Relaxed structures: amorphous SiO2/HfO2 with an oxide layer of 50% In and 50% W

Each slab has the added oxide between SiO2 below and HfO2 above. Learned potentials melted, quenched and relaxed it. DFT then relaxed only its middle, for up to 12 steps.

A slab (Hf24In4O114Si24W4), relaxed in r2SCAN:
170
Lattice="10.5 0 0 0 10.5 0 0 0 30" pbc="T T F"
O 4.413 2.258 5.242
O 3.94 5.146 5.292
O 2.058 3.404 5.431
O 4.41 7.723 5.546
O 5.436 10.142 5.633
O 2.868 0.084 5.703
O 1.858 6.798 5.701
Si 3.628 3.621 5.776
O 9.622 7.086 5.75
O 0.536 1.276 5.939
O 7.02 7.79 5.908
Si 4.308 0.776 5.991
Si 3.434 6.524 6.028
O 0.703 9.109 6.12
Si 5.616 8.594 6.197
O 10.113 3.799 6.271
Si 0.883 2.815 6.36
O 7.891 5.193 6.381
Si 0.564 7.515 6.378
Si 1.424 10.497 6.439
Si 8.194 6.815 6.502
Si 8.693 3.921 7.045
O 8.135 2.381 7.093
O 3.928 3.719 7.365
O 4.317 1.161 7.582
O 3.536 6.479 7.638
O 5.439 8.671 7.814
O 1.507 2.741 7.876
O 0.491 7.145 7.974
O 1.609 0.13 8.061
O 6.822 0.281 8.11
O 8.406 7.182 8.082
Si 4.563 2.6 8.319
Si 7.302 1.797 8.377
O 6.127 2.892 8.417
O 8.848 4.271 8.605
Si 1.221 1.483 8.863
O 10.134 1.561 9.049
Si 9.74 7.282 9.021
Si 6.03 9.64 8.964
Si 3.662 6.546 9.215
O 5.234 6.562 9.721
O 9.834 8.735 9.728
O 4.09 2.652 9.839
O 7.824 1.707 9.92
O 3.081 5.199 9.927
O 2.771 7.755 9.865
O 4.806 10.148 9.917
O 7.07 8.916 9.969
Si 8.837 4.683 10.16
O 9.698 6.091 10.158
O 1.851 1.617 10.349
Si 9.348 1.794 10.442
O 7.316 5.028 10.661
O 9.486 3.373 10.946
Si 6.061 5.992 11.011
Si 3.172 2.221 11.077
Si 9.98 9.347 11.232
O 9.869 0.49 11.301
Si 2.367 7.972 11.443
Si 3.271 5.121 11.532
Si 4.554 10.127 11.532
Si 7.108 8.732 11.585
O 0.913 8.682 11.712
O 3.89 1.057 11.942
O 4.894 5.224 11.918
O 6.6 7.225 11.909
O 2.875 3.59 11.969
O 3.533 8.954 12.002
O 2.49 6.449 12.116
O 8.65 8.879 12.075
O 6.03 9.818 12.18
O 6.22 2.641 13.062
O 8.987 1.427 13.788
In 5.143 3.959 14.127
O 10.233 5.062 14.25
O 1.12 10.243 14.298
O 1.347 2.398 14.357
In 6.832 1.396 14.518
O 3.498 5.035 14.756
O 6.581 9.799 14.827
W 10.388 1.432 14.882
In 1.49 4.415 14.975
In 8.698 4.683 15.446
O 2.553 7.82 15.464
O 4.996 2.373 15.622
O 6.746 4.261 15.568
W 1.277 9.062 15.681
O 5.16 7.372 15.838
O 7.756 7.293 15.93
O 10.437 7.901 15.978
O 10.03 0.063 16.107
O 9.824 2.642 16.082
W 6.465 8.615 16.156
O 7.33 1.761 16.558
Hf 3.624 6.242 16.556
O 1.837 5.237 16.912
W 5.767 3.136 17.141
O 1.787 9.867 17.147
O 4.724 4.617 17.241
O 9.123 5.374 17.32
O 8.02 9.289 17.259
Hf 9.137 7.553 17.494
O 5.539 9.452 17.463
Hf 8.678 0.657 17.641
O 4.967 2.02 18.251
O 7.012 3.689 18.572
O 3.265 6.715 18.559
O 10.191 8.899 18.73
O 10.275 1.181 18.783
O 7.496 6.9 18.785
O 7.23 0.786 19.012
Hf 1.55 5.407 18.987
O 10.309 6.392 19.099
O 3.254 10.449 19.092
Hf 5.143 0.086 19.201
Hf 8.43 5.085 19.177
Hf 1.344 10.215 19.255
O 1.01 3.674 19.546
O 5.224 8.781 20.196
O 8.78 3.536 20.413
Hf 7.21 2.119 20.523
Hf 10.465 2.277 20.529
Hf 3.542 7.482 20.507
O 1.645 8.616 20.467
Hf 6.899 7.663 20.594
Hf 10.162 7.838 20.599
O 8.495 8.817 20.776
O 1.371 0.886 20.903
O 5.483 1.072 20.93
O 1.995 6.083 20.859
O 8.62 6.22 20.984
O 5.206 6.354 20.979
O 8.769 1.091 21.071
O 3.474 2.182 22.632
O 6.975 2.182 22.633
O 10.473 2.184 22.635
O 3.473 7.433 22.637
O 6.978 7.432 22.64
O 10.473 7.435 22.642
O 3.474 4.908 22.833
O 6.977 4.907 22.832
O 10.476 4.909 22.835
O 3.476 10.156 22.829
O 6.98 10.155 22.832
O 10.476 10.157 22.832
Hf 1.726 0.772 23.117
Hf 5.229 0.77 23.117
Hf 8.727 0.772 23.119
Hf 1.725 6.023 23.125
Hf 5.227 6.021 23.123
Hf 8.726 6.023 23.126
Hf 3.475 3.433 24.218
Hf 6.976 3.433 24.219
Hf 10.475 3.435 24.221
Hf 3.477 8.686 24.221
Hf 6.978 8.685 24.223
Hf 10.476 8.688 24.225
O 1.728 2.141 24.588
O 5.226 2.141 24.586
O 8.723 2.14 24.591
O 1.725 4.581 24.648
O 5.226 4.581 24.646
O 8.726 4.58 24.648
O 1.731 7.392 24.597
O 5.223 7.393 24.592
O 8.724 7.39 24.601
O 1.725 9.834 24.645
O 5.228 9.834 24.644
O 8.728 9.832 24.648

A slab (Hf24In4O114Si24W4), relaxed in r2SCAN:
170
Lattice="10.5 0 0 0 10.5 0 0 0 30" pbc="T T F"
O 0.461 9.756 5.224
O 0.655 1.933 5.329
O 9.621 7.134 5.419
O 3.019 0.403 5.657
O 9.746 4.379 5.723
Si 1.363 0.512 5.833
Si 9.87 8.713 5.917
O 8.379 9.39 5.907
Si 10.28 2.947 6.314
O 5.738 10.232 6.336
Si 9.252 5.818 6.367
Si 4.124 10.233 6.714
O 7.651 5.815 6.772
O 3.642 8.702 6.775
O 8.962 2.128 6.852
O 4.944 6.432 6.85
Si 7.14 9.61 6.964
O 2.16 6.698 7.313
O 1.25 0.537 7.45
O 0.056 8.493 7.37
Si 3.674 7.267 7.485
O 0.745 3.134 7.629
Si 6.43 6.566 7.565
O 6.796 8.162 7.628
O 10.139 5.967 7.723
Si 0.728 7.141 7.966
O 7.773 0.113 8.078
O 4.055 0.388 8.207
Si 8.644 1.46 8.304
Si 0.999 1.764 8.486
O 10.051 1.364 9.123
O 6.143 5.999 9.086
O 3.961 7.389 9.081
O 7.664 2.415 9.194
O 2.213 1.784 9.519
O 0.895 7.482 9.541
Si 3.238 0.496 9.59
O 2.316 9.693 9.761
Si 5.054 6.673 10.114
Si 1.195 8.778 10.456
O 7.953 0.449 10.846
O 4.248 0.693 10.817
Si 7.6 2.032 10.77
O 10.396 9.671 10.8
O 4.257 5.622 11.084
O 5.877 7.599 11.161
O 0.742 4.171 11.296
O 6.153 2.409 11.389
O 8.918 2.724 11.431
O 3.419 3.012 11.509
Si 8.999 9.96 11.571
O 8.294 8.514 11.676
Si 4.638 1.919 11.829
O 1.855 8.229 11.832
Si 2.043 3.538 12.132
Si 10.142 3.329 12.238
Si 6.814 8.255 12.32
Si 4.08 5.599 12.714
O 0.97 2.546 12.943
O 6.208 9.586 12.891
O 9.3 0.162 13.018
O 2.622 4.755 13.12
O 3.766 7.109 13.182
O 4.508 1.627 13.374
O 9.346 4.068 13.43
O 5.314 4.962 13.498
O 7.23 7.25 13.599
W 2.349 8.317 13.622
O 0.936 9.525 13.925
O 3.517 9.454 14.284
In 5.377 0.115 14.413
Si 10.006 10.105 14.361
O 1.51 7.064 14.598
O 9.34 6.149 14.812
Si 8.34 7.426 14.777
Si 9.07 4.552 14.93
O 9.099 8.837 14.879
In 1.712 5.052 15.207
O 6.73 1.309 15.427
O 10.248 0.742 15.488
In 5.724 5.328 15.456
O 7.625 4.186 15.619
O 3.636 5.826 15.624
O 10.333 3.943 15.803
O 2.359 3.146 15.986
O 5.773 9.164 15.975
O 7.529 7.147 16.172
O 5.017 3.631 16.697
Hf 0.129 2.102 16.822
Hf 6.843 2.493 16.852
O 3.033 8.499 16.865
O 5.3 6.712 17.145
O 1.727 5.95 17.2
W 3.429 6.879 17.193
O 4.729 1.208 17.28
W 3.494 2.66 17.35
W 6.607 8.411 17.313
O 8.729 1.942 17.402
O 1.947 1.344 17.489
O 7.776 9.72 17.697
O 3.015 4.027 18.529
O 7.269 4.248 18.722
O 5.413 8.848 18.7
O 7.421 7.198 18.835
O 6.705 1.799 18.914
O 10.344 4.194 18.884
O 10.438 1.434 19.05
O 3.255 6.712 19.068
O 10.339 6.735 19.119
Hf 8.479 0.613 19.19
O 3.573 1.858 19.225
Hf 1.454 5.516 19.223
Hf 5.16 0.438 19.337
Hf 8.624 5.525 19.343
In 1.84 0.461 19.434
O 1.48 9.011 19.821
O 9.177 9.466 20.068
O 3.694 9.996 20.305
O 6.804 10.178 20.289
Hf 6.825 3.228 20.519
Hf 6.917 8.211 20.53
Hf 10.396 2.962 20.581
Hf 3.328 8.094 20.606
Hf 10.397 8.086 20.6
Hf 3.517 3.255 20.693
O 5.149 4.304 20.66
O 1.657 4.209 20.757
O 8.621 1.755 20.939
O 8.652 4.287 20.913
O 1.586 1.705 21.113
O 5.195 1.755 21.076
O 1.665 6.865 21.082
O 8.567 6.971 21.077
O 5.175 7.334 21.063
O 3.389 2.916 22.726
O 6.891 2.917 22.726
O 10.392 2.914 22.729
O 3.392 8.166 22.724
O 6.895 8.167 22.723
O 10.395 8.167 22.722
O 3.391 0.388 22.919
O 6.894 0.391 22.921
O 10.391 0.387 22.922
O 3.392 5.639 22.922
O 6.89 5.639 22.921
O 10.389 5.639 22.923
Hf 1.641 1.503 23.21
Hf 5.142 1.503 23.208
Hf 8.643 1.504 23.212
Hf 1.641 6.752 23.206
Hf 5.141 6.754 23.207
Hf 8.639 6.753 23.209
Hf 3.391 4.166 24.311
Hf 6.889 4.166 24.311
Hf 10.39 4.167 24.312
Hf 3.391 9.417 24.308
Hf 6.892 9.417 24.308
Hf 10.392 9.414 24.31
O 1.642 0.062 24.736
O 5.141 0.063 24.733
O 8.641 0.063 24.738
O 1.641 2.871 24.683
O 5.141 2.87 24.681
O 8.643 2.872 24.683
O 1.641 5.312 24.734
O 5.141 5.312 24.735
O 8.637 5.312 24.737
O 1.641 8.121 24.677
O 5.144 8.122 24.679
O 8.642 8.121 24.68

A slab (Hf24In4O114Si24W4), relaxed in r2SCAN:
170
Lattice="10.5 0 0 0 10.5 0 0 0 30" pbc="T T F"
O 3.448 8.718 5.21
O 6.03 9.548 5.339
O 0.634 7.739 5.364
O 8.596 8.468 5.698
O 4.009 0.845 5.806
Si 2.166 7.961 5.935
Si 4.506 9.771 5.921
O 7.993 0.663 5.971
O 9.42 3.087 6.089
Si 7.485 9.611 6.112
O 9.349 5.873 6.181
O 2.666 6.396 6.162
O 3.148 3.468 6.273
Si 9.773 7.464 6.254
O 10.472 0.589 6.355
Si 9.185 1.55 6.649
Si 3.411 1.947 6.868
Si 9.834 4.478 6.894
Si 2.521 4.906 6.87
O 0.948 4.583 7.043
O 1.863 9.152 7.05
Si 1.078 0.036 7.411
O 2.069 1.305 7.527
O 4.611 9.432 7.518
O 7.209 9.273 7.675
O 10.144 7.732 7.831
O 8.902 1.745 8.249
O 4.399 2.02 8.166
O 3.348 5.159 8.227
O 9.188 4.302 8.383
Si 5.838 8.989 8.473
O 0.243 10.16 8.751
O 5.902 4.476 8.938
O 5.655 7.423 8.861
Si 5.169 2.991 9.248
Si 10.39 8.598 9.167
Si 9.341 2.957 9.298
Si 5.744 6.003 9.636
O 5.685 9.845 9.823
O 0.348 2.667 9.88
Si 3.271 4.854 9.87
O 6.167 1.974 10.007
O 9.008 8.241 9.97
O 1.162 8.121 10.06
O 3.912 3.402 10.161
O 4.334 5.933 10.462
O 7.051 6.274 10.538
O 8.509 3.415 10.629
O 1.847 4.689 10.607
Si 5.786 0.618 10.822
Si 8.338 7.157 10.97
Si 1.147 3.301 11.176
O 2.095 10.289 11.331
O 9.352 5.965 11.393
Si 1.652 8.743 11.492
O 4.424 0.866 11.647
O 7.027 0.221 11.787
Si 9.072 4.403 11.812
O 2.123 2.277 11.96
Si 2.913 0.866 12.225
O 0.022 3.812 12.245
O 2.745 7.894 12.239
O 7.922 8.111 12.229
O 0.191 8.893 12.302
O 5.254 3.515 12.768
Si 7.125 9.468 12.808
O 7.997 4.408 13.025
O 5.68 6.246 13.287
O 5.718 9.134 13.422
W 6.235 4.6 13.642
In 4.225 7.734 13.628
O 2.918 0.415 13.808
O 0.364 6.844 13.771
O 8.393 9.907 13.798
W 9.736 8.614 13.855
O 3.088 5.918 14.293
O 8.665 7.425 14.729
W 1.438 5.975 14.905
O 0.227 9.382 15.053
Si 3.218 10.361 15.334
O 5.909 4.302 15.366
O 3.442 8.72 15.368
O 0.864 4.385 15.502
O 8.517 3.216 15.586
O 4.501 0.571 16.063
O 1.523 7.008 16.326
Si 8.114 7.525 16.325
O 6.619 8.127 16.251
O 2.096 0.213 16.488
O 7.66 0.782 16.634
O 8.137 5.999 16.776
O 10.186 1.392 16.972
W 8.445 2.337 17.034
O 9.15 8.558 17.011
In 6.138 9.944 17.031
O 2.877 2.903 17.057
In 6.285 5.237 17.195
Hf 0.099 9.903 17.193
Hf 1.065 3.541 17.422
Hf 3.145 7.684 17.534
O 4.359 6.1 17.588
Hf 3.537 1.27 17.904
O 6.982 3.188 18.013
O 4.407 9.103 18.067
O 9.601 3.337 18.282
O 1.525 8.939 18.259
O 1.23 5.216 18.441
O 5.47 0.939 18.46
O 1.381 2.358 19.137
O 6.618 6.094 19.056
O 6.865 9.425 19.178
O 9.935 9.911 19.214
O 4.162 2.63 19.518
O 2.964 7.267 19.554
O 3.056 0.092 19.84
Hf 6.235 2.417 19.876
In 4.706 6.019 19.89
O 8.162 1.447 20.031
Hf 4.962 9.628 19.985
Hf 9.814 2.626 20.176
Hf 1.508 6.011 20.249
Hf 1.272 9.627 20.201
Hf 8.305 9.64 20.399
Hf 2.565 2.933 20.622
O 8.695 4.213 20.617
O 3.138 4.821 20.588
Hf 7.741 5.882 20.619
O 8.503 7.717 20.692
O 0.72 4.136 20.93
O 5.904 4.321 20.85
O 0.692 7.806 20.888
O 5.343 7.85 20.905
O 5.672 0.757 20.969
O 0.407 0.887 20.984
O 1.786 2.575 22.532
O 7.035 2.565 22.533
O 1.788 6.064 22.527
O 7.037 6.067 22.53
O 1.788 9.567 22.531
O 7.038 9.561 22.532
O 4.51 2.565 22.726
O 9.758 2.57 22.723
O 4.512 6.065 22.723
O 9.761 6.067 22.72
O 4.512 9.564 22.723
O 9.763 9.57 22.726
Hf 0.376 0.82 23.016
Hf 5.627 0.814 23.017
Hf 0.379 4.319 23.013
Hf 5.627 4.316 23.016
Hf 0.379 7.816 23.011
Hf 5.63 7.814 23.016
Hf 3.042 2.566 24.114
Hf 8.292 2.567 24.116
Hf 3.043 6.064 24.112
Hf 8.295 6.065 24.113
Hf 3.043 9.563 24.114
Hf 8.293 9.565 24.115
O 1.749 0.822 24.485
O 4.189 0.813 24.539
O 6.999 0.815 24.486
O 9.44 0.818 24.541
O 1.75 4.322 24.489
O 4.192 4.315 24.54
O 7.002 4.319 24.486
O 9.443 4.317 24.539
O 1.751 7.816 24.483
O 4.192 7.814 24.54
O 7.002 7.816 24.49
O 9.443 7.815 24.536

A slab (Hf24In4O114Si24W4), relaxed in r2SCAN:
170
Lattice="10.5 0 0 0 10.5 0 0 0 30" pbc="T T F"
O 6.463 9.793 5.347
O 0.962 0.732 5.4
O 8.982 10.395 5.407
O 3.79 0.089 5.628
O 9.45 2.54 5.648
O 8.366 7.775 5.585
O 7.145 3.904 5.728
Si 7.912 9.303 5.926
Si 9.97 1.032 6.008
O 9.337 5.275 5.957
O 4.889 5.607 6.031
O 4.597 8.189 6.075
Si 5.062 9.721 6.185
Si 2.286 0.317 6.264
O 4.737 3.018 6.271
Si 8.681 3.822 6.295
Si 5.747 4.28 6.462
Si 9.066 6.73 6.639
Si 4.341 6.861 6.936
O 0.046 7.358 6.97
O 1.889 9.407 6.976
O 2.49 1.681 7.138
O 2.732 6.909 7.281
Si 3.699 2.698 7.46
Si 1.471 7.931 7.533
O 9.979 0.842 7.624
O 7.829 9.237 7.559
O 5.452 10.163 7.724
O 8.748 3.639 7.915
O 8.011 6.479 7.899
O 3.157 4.156 8.001
O 6.177 4.528 8.013
O 5.326 6.929 8.245
O 0.675 4.201 8.639
Si 6.609 5.971 8.62
Si 6.807 9.943 8.614
O 4.516 2.015 8.679
O 7.627 0.797 9.046
Si 9.272 0.76 9.061
O 1.137 8.15 9.136
Si 9.702 3.561 9.209
Si 2.281 4.37 9.342
O 9.643 9.857 9.725
O 9.92 2.053 9.786
O 6.525 8.979 9.865
O 2.653 5.794 10.077
Si 4.445 2.458 10.229
O 6.737 5.738 10.191
Si 0.21 8.805 10.3
O 2.99 3.273 10.366
O 8.666 4.104 10.373
O 5.839 3.285 10.629
Si 7.104 4.301 10.856
O 4.336 1.04 10.966
O 4.766 7.379 11.05
O 9.839 7.698 11.139
Si 3.395 6.551 11.344
Si 6.022 8.397 11.298
O 1.076 9.688 11.349
O 2.372 7.616 11.969
O 7.287 7.655 12.009
O 5.621 9.637 12.234
Si 4.549 0.35 12.424
Si 8.841 7.624 12.425
O 7.25 4.506 12.468
O 3.638 5.465 12.518
Si 1.998 9.079 12.533
O 3.178 10.09 12.871
O 9.065 9.036 13.317
O 4.958 1.521 13.373
O 9.211 6.383 13.391
O 1.132 8.782 13.873
W 8.059 4.215 14.111
Si 3.527 5.433 14.134
O 9.79 3.959 14.219
O 7.322 2.696 14.591
O 0.756 0.62 14.746
O 1.983 5.163 14.681
O 4.516 4.369 14.751
O 4.001 6.891 14.789
W 10.053 9.453 14.796
In 0.077 5.992 14.952
In 4.968 2.429 15.149
O 7.667 5.312 15.473
O 8.829 10.451 15.617
O 10.033 7.97 15.742
O 2.892 2.396 15.815
O 5.703 0.63 15.996
W 1.761 0.94 16.213
O 3.144 10.293 16.236
O 5.454 8.538 16.393
In 7.534 1.301 16.639
W 4.364 7.074 16.63
In 2.161 4.255 16.753
O 0.203 5.354 16.962
O 5.517 5.857 17.046
O 8.578 2.948 17.103
O 5.87 3.137 17.07
O 2.789 6.3 17.103
O 0.923 2.405 17.194
O 0.694 10.294 17.231
Hf 7.264 4.739 17.467
Hf 4.839 10.113 17.491
O 3.94 8.237 18.301
O 7.841 6.535 18.438
O 6.205 0.835 18.508
O 3.634 1.01 18.547
O 3.393 3.932 18.492
O 8.861 0.727 18.613
Hf 10 2.587 18.672
Hf 5.062 2.662 18.914
O 8.85 4.347 18.872
Hf 10.261 5.912 18.871
O 9.861 7.949 18.93
Hf 10.446 9.875 19.091
O 6.17 4.446 19.222
O 0.736 4.07 19.492
O 0.808 1.206 19.689
O 1.572 6.403 19.742
O 6.738 9.201 19.899
O 1.642 9.312 19.934
Hf 8.097 7.775 20.026
Hf 3.05 7.823 20.108
Hf 7.497 0.544 20.185
Hf 2.572 4.524 20.209
Hf 2.66 0.671 20.275
O 6.435 2.326 20.486
Hf 7.669 4.004 20.452
O 9.012 2.478 20.662
O 3.615 2.591 20.693
O 3.889 6.035 20.744
O 9.127 9.633 20.721
O 8.986 5.986 20.765
O 3.932 9.595 20.785
O 2.633 0.785 22.393
O 7.886 0.791 22.379
O 2.634 4.274 22.4
O 7.887 4.286 22.379
O 2.636 7.772 22.393
O 7.889 7.784 22.377
O 5.157 0.786 22.577
O 10.411 0.787 22.589
O 5.159 4.285 22.582
O 10.412 4.285 22.592
O 5.16 7.783 22.573
O 10.415 7.787 22.584
Hf 4.039 2.534 22.879
Hf 9.296 2.537 22.871
Hf 4.042 6.033 22.878
Hf 9.297 6.037 22.867
Hf 4.043 9.533 22.87
Hf 9.299 9.536 22.868
Hf 1.379 0.782 23.98
Hf 6.627 0.787 23.962
Hf 1.377 4.282 23.984
Hf 6.631 4.287 23.964
Hf 1.379 7.782 23.978
Hf 6.63 7.786 23.959
O 7.918 2.54 24.336
O 7.919 6.04 24.331
O 2.671 9.528 24.341
O 7.918 9.537 24.329
O 0.227 2.534 24.408
O 2.67 2.527 24.357
O 5.479 2.536 24.398
O 0.226 6.037 24.404
O 2.669 6.031 24.352
O 5.479 6.04 24.398
O 0.228 9.534 24.405
O 5.479 9.536 24.392

A slab (Hf24In4O114Si24W4), relaxed in r2SCAN:
170
Lattice="10.5 0 0 0 10.5 0 0 0 30" pbc="T T F"
O 3.967 4.629 5.239
O 3.258 1.998 5.474
O 1.226 3.705 5.53
O 4.621 7.228 5.572
Si 2.859 3.557 5.834
O 6.643 5.344 5.902
Si 5.016 5.669 5.986
O 6.356 9.007 6.236
O 9.648 1.973 6.303
O 9.304 4.615 6.282
O 8.404 7.239 6.34
O 3.869 9.921 6.291
Si 10.417 3.417 6.513
Si 4.815 8.59 6.506
O 8.76 9.915 6.463
Si 3.644 0.997 6.721
Si 8.084 5.656 6.667
Si 7.81 8.662 6.868
Si 8.967 0.831 7.251
O 5.014 1.647 7.31
O 2.965 3.715 7.445
O 4.716 5.544 7.564
O 7.546 1.38 7.809
O 2.458 1.23 7.863
O 0.539 3.223 8.031
O 4.599 8.04 8.035
O 2.336 6.853 8.219
O 8.011 5.58 8.295
Si 2.073 2.758 8.398
O 9.85 0.458 8.546
Si 6.07 1.26 8.457
Si 3.93 6.607 8.461
O 7.625 8.585 8.502
O 5.637 10.237 8.825
O 10.43 6.488 9.019
O 0.984 8.976 9.111
Si 1.236 7.407 9.262
Si 9.094 5.688 9.472
Si 6.717 9.309 9.638
O 5.782 2.274 9.665
Si 0.137 10.201 9.761
O 9.381 4.164 9.923
O 2.443 2.9 9.958
O 4.059 6.175 10.024
O 1.084 0.822 10.454
O 6.167 8.154 10.6
O 7.446 10.401 10.587
O 8.392 6.352 10.781
O 1.816 7.274 10.794
O 6.613 4.305 10.937
O 9.876 9.487 11.005
Si 5.765 2.932 11.135
Si 1.623 2.164 11.155
O 8.905 1.918 11.275
Si 9.482 3.414 11.344
Si 3.233 6.661 11.339
O 0.547 3.268 11.626
Si 7.516 5.359 11.739
Si 7.766 0.906 11.81
O 4.394 3.254 11.864
O 6.486 1.842 12.127
O 4.198 7.7 12.127
Si 5.817 7.762 12.126
O 8.66 4.363 12.446
O 2.844 5.523 12.406
O 2.283 1.686 12.582
O 6.531 6.344 12.568
In 0.132 8.819 12.738
O 8.176 0.147 13.176
O 6.337 8.849 13.179
O 1.604 7.58 13.568
O 0.429 5.028 13.692
In 4.02 2.79 13.778
O 8.961 8.26 13.862
Si 1.374 1.217 13.96
O 10.483 1.943 14.03
Si 7.685 9.314 13.969
O 1.334 10.071 13.969
W 1.977 5.696 14.108
O 2.914 4.297 14.71
O 7.749 2.923 14.806
In 9.655 3.73 14.846
O 5.544 4.346 14.9
O 3.954 6.975 14.861
O 5.156 1.621 15.045
O 2.487 1.642 15.06
Hf 2.16 8.507 15.386
O 7.434 9.368 15.543
W 5.184 5.932 15.702
O 1.65 6.402 15.853
O 6.687 6.79 15.92
W 6.47 2.589 16.008
O 9.354 5.694 15.971
In 8.913 7.691 16.094
O 0.505 8.791 16.344
O 3.459 9.628 16.296
O 0.443 3.664 16.422
Hf 3.412 1.179 16.809
O 7.201 1.202 16.804
O 4.689 2.845 17.155
O 7.087 3.809 17.279
Hf 0.421 5.324 17.339
O 4.57 5.541 17.314
Hf 6.993 9.816 17.701
O 8.856 9.149 17.768
O 4.953 0.359 17.925
O 1.929 0.136 18.067
O 2.324 2.455 18.113
O 9.738 2.15 18.235
O 10.009 7.075 18.152
O 2.304 7.985 18.445
O 5.689 8.27 18.376
Hf 0.396 8.955 18.409
Hf 3.745 3.943 18.629
O 2.037 5.147 18.682
Hf 3.889 9.304 18.744
Hf 8.219 3.611 18.896
W 0.757 1.605 19.003
O 9.844 4.778 19.148
O 7.162 0.151 19.398
O 7.388 5.465 19.462
O 0.124 0.042 19.678
O 4.276 5.489 19.884
Hf 5.895 6.807 19.895
Hf 5.636 1.211 20.041
Hf 2.497 6.64 19.959
Hf 9.171 6.558 19.955
O 4.352 2.808 20.135
O 7.329 2.724 20.322
O 0.543 7.632 20.323
O 4.172 10.419 20.299
O 0.798 2.673 20.371
O 7.633 7.808 20.397
O 4.067 7.891 20.368
O 9.342 1.449 22.047
O 5.844 1.452 22.049
O 2.346 6.7 22.05
O 9.345 6.699 22.047
O 2.347 1.45 22.051
O 5.84 6.7 22.051
O 2.348 3.977 22.242
O 5.841 3.978 22.244
O 9.346 3.975 22.242
O 2.347 9.226 22.243
O 5.843 9.228 22.241
O 9.345 9.227 22.242
Hf 0.597 2.861 22.53
Hf 4.094 2.86 22.534
Hf 7.593 2.861 22.531
Hf 0.595 8.112 22.528
Hf 4.095 8.11 22.532
Hf 7.594 8.112 22.531
Hf 2.347 0.196 23.634
Hf 5.845 0.197 23.633
Hf 9.346 0.199 23.631
Hf 2.347 5.446 23.633
Hf 5.844 5.446 23.635
Hf 9.346 5.447 23.63
O 0.591 1.492 24.004
O 4.099 1.491 24.009
O 7.597 1.491 24.006
O 0.592 6.741 24
O 4.095 6.739 24.008
O 7.596 6.738 24.001
O 0.598 4.299 24.057
O 4.093 4.296 24.065
O 7.594 4.297 24.057
O 4.096 9.548 24.061
O 7.594 9.549 24.057
O 0.597 9.551 24.055
